Relaxed structures: F-43m ZnTe(110) on Fd-3m La2Zr2O7(110)

3 cells of ZnTe(110) on 1 of La2Zr2O7(110), with [1-1-2] along [1-10]; the film is strained by +2.3% and +2.3% in the plane and −1.4% along its normal. The learned potential PET-MAD placed the film on the substrate, for up to three pairs of terminations. DFT then relaxed up to 6 Å on each side of the interface, with the rest of the substrate held and the rest of the film rigid, and the same atoms of each slab alone.

The strained slab of F-43m ZnTe(110) alone (27 Te and 27 Zn atoms), relaxed in r2SCAN+rVV10:
54
Lattice="7.6252 0 0 0 10.7837 0 0 0 30.72" pbc="T T F"
Te 1.137 3.279 6.741
Te 3.677 6.874 6.739
Te 6.219 10.468 6.739
Zn 0.839 0.792 7.444
Zn 3.38 4.388 7.446
Zn 5.921 7.982 7.443
Zn 5.039 0.514 8.943
Zn 7.581 4.11 8.943
Zn 2.497 7.703 8.943
Te 5.068 3.189 9.019
Te 7.609 6.786 9.018
Te 2.525 10.378 9.018
Zn 1.212 0.522 11.141
Te 1.238 3.2 11.109
Zn 3.755 4.117 11.141
Te 3.779 6.795 11.109
Zn 6.296 7.71 11.141
Te 6.321 10.388 11.109
Zn 5.035 0.513 13.239
Te 5.063 3.189 13.238
Zn 7.577 4.107 13.239
Te 7.604 6.784 13.238
Zn 2.494 7.702 13.239
Te 2.521 10.379 13.238
Zn 1.223 0.513 15.361
Te 1.25 3.189 15.36
Zn 3.764 4.107 15.361
Te 3.792 6.784 15.36
Zn 6.306 7.702 15.361
Te 6.333 10.379 15.36
Zn 5.035 0.513 17.483
Te 5.063 3.189 17.482
Zn 7.577 4.107 17.483
Te 7.604 6.784 17.482
Zn 2.494 7.702 17.483
Te 2.521 10.379 17.482
Zn 1.215 0.52 19.58
Te 1.24 3.198 19.612
Zn 3.757 4.115 19.58
Te 3.782 6.793 19.612
Zn 6.298 7.709 19.58
Te 6.324 10.387 19.612
Te 5.068 3.189 21.704
Te 7.61 6.784 21.704
Te 2.526 10.379 21.704
Zn 5.04 0.514 21.778
Zn 7.581 4.109 21.778
Zn 2.498 7.703 21.778
Zn 0.839 0.792 23.276
Zn 3.381 4.386 23.276
Zn 5.923 7.981 23.276
Te 1.135 3.281 23.981
Te 3.677 6.875 23.981
Te 6.219 10.47 23.981
